Relaxed structures from a DFT study of atomic Cl adsorbed on Cu(111)

They can include metastable forms and reference structures, such as a clean host or a free molecule. Learned potentials proposed many of the starting structures, and made any amorphous part.

A slab (ClCu64), relaxed in rev-vdW-DF2 with the first 32 atoms held:
65
Lattice="10.2041 0 0 -5.102 8.837 0 0 0 20" pbc="T T F"
Cu 1.276 0.736 6
Cu 3.826 0.736 6
Cu 6.378 0.736 6
Cu 8.929 0.736 6
Cu 0 2.946 6
Cu 2.551 2.946 6
Cu 5.102 2.946 6
Cu 7.653 2.946 6
Cu -1.276 5.155 6
Cu 1.275 5.155 6
Cu 3.826 5.155 6
Cu 6.378 5.155 6
Cu -2.551 7.364 6
Cu 0 7.364 6
Cu 2.551 7.364 6
Cu 5.102 7.364 6
Cu 0 0 8.083
Cu 2.551 0 8.083
Cu 5.102 0 8.083
Cu 7.653 0 8.083
Cu -1.276 2.209 8.083
Cu 1.275 2.209 8.083
Cu 3.826 2.209 8.083
Cu 6.378 2.209 8.083
Cu -2.551 4.418 8.083
Cu 0 4.418 8.083
Cu 2.551 4.418 8.083
Cu 5.102 4.418 8.083
Cu -3.827 6.628 8.083
Cu -1.276 6.628 8.083
Cu 1.276 6.628 8.083
Cu 3.826 6.628 8.083
Cu -0.034 1.488 10.136
Cu 2.52 1.488 10.142
Cu 5.075 1.489 10.146
Cu 7.627 1.488 10.136
Cu 1.244 3.696 10.142
Cu 3.796 3.7 10.149
Cu 6.35 3.697 10.146
Cu 2.523 5.912 10.142
Cu 5.074 5.911 10.141
Cu 3.796 8.123 10.136
Cu -1.308 3.719 10.171
Cu -2.573 5.913 10.165
Cu -0.037 5.912 10.163
Cu -3.84 8.108 10.169
Cu -1.305 8.109 10.165
Cu 1.228 8.11 10.171
Cu 1.228 0.773 12.202
Cu 3.791 0.794 12.18
Cu 6.351 0.773 12.2
Cu 8.891 0.758 12.205
Cu -0.028 2.951 12.2
Cu 2.515 2.966 12.211
Cu 5.063 2.968 12.212
Cu 7.608 2.95 12.2
Cu -1.315 5.119 12.25
Cu 1.273 5.156 12.178
Cu 3.791 5.176 12.211
Cu 6.31 5.157 12.18
Cu -2.636 7.413 12.25
Cu 0.011 7.416 12.25
Cu 2.532 7.385 12.2
Cu 5.047 7.387 12.202
Cl -1.302 6.643 14.077

A slab (ClCu64), relaxed in rev-vdW-DF2 with the first 32 atoms held:
65
Lattice="10.2041 0 0 -5.102 8.837 0 0 0 20" pbc="T T F"
Cu 1.276 0.736 6
Cu 3.826 0.736 6
Cu 6.378 0.736 6
Cu 8.929 0.736 6
Cu 0 2.946 6
Cu 2.551 2.946 6
Cu 5.102 2.946 6
Cu 7.653 2.946 6
Cu -1.276 5.155 6
Cu 1.275 5.155 6
Cu 3.826 5.155 6
Cu 6.378 5.155 6
Cu -2.551 7.364 6
Cu 0 7.364 6
Cu 2.551 7.364 6
Cu 5.102 7.364 6
Cu 0 0 8.083
Cu 2.551 0 8.083
Cu 5.102 0 8.083
Cu 7.653 0 8.083
Cu -1.276 2.209 8.083
Cu 1.275 2.209 8.083
Cu 3.826 2.209 8.083
Cu 6.378 2.209 8.083
Cu -2.551 4.418 8.083
Cu 0 4.418 8.083
Cu 2.551 4.418 8.083
Cu 5.102 4.418 8.083
Cu -3.827 6.628 8.083
Cu -1.276 6.628 8.083
Cu 1.276 6.628 8.083
Cu 3.826 6.628 8.083
Cu -0.03 1.488 10.138
Cu 2.523 1.492 10.147
Cu 5.075 1.489 10.139
Cu 7.624 1.491 10.137
Cu 1.249 3.698 10.147
Cu 3.797 3.698 10.147
Cu 2.523 5.911 10.138
Cu 1.246 8.118 10.137
Cu 3.797 8.118 10.139
Cu -1.306 3.713 10.162
Cu 6.35 3.712 10.164
Cu -2.579 5.909 10.17
Cu -0.041 5.904 10.162
Cu 5.088 5.903 10.162
Cu -3.843 8.108 10.162
Cu -1.315 8.111 10.164
Cu 1.236 0.771 12.201
Cu 3.797 0.774 12.2
Cu 6.344 0.757 12.204
Cu 8.894 0.758 12.204
Cu 7.618 2.93 12.184
Cu -0.023 2.955 12.201
Cu 2.517 2.967 12.212
Cu 5.056 2.955 12.2
Cu -1.272 5.155 12.247
Cu 1.258 5.173 12.201
Cu 3.778 5.175 12.201
Cu -0.003 7.405 12.184
Cu 2.516 7.386 12.204
Cu 5.036 7.404 12.185
Cu 6.308 5.149 12.252
Cu -2.58 7.43 12.252
Cl -2.587 5.915 14.095
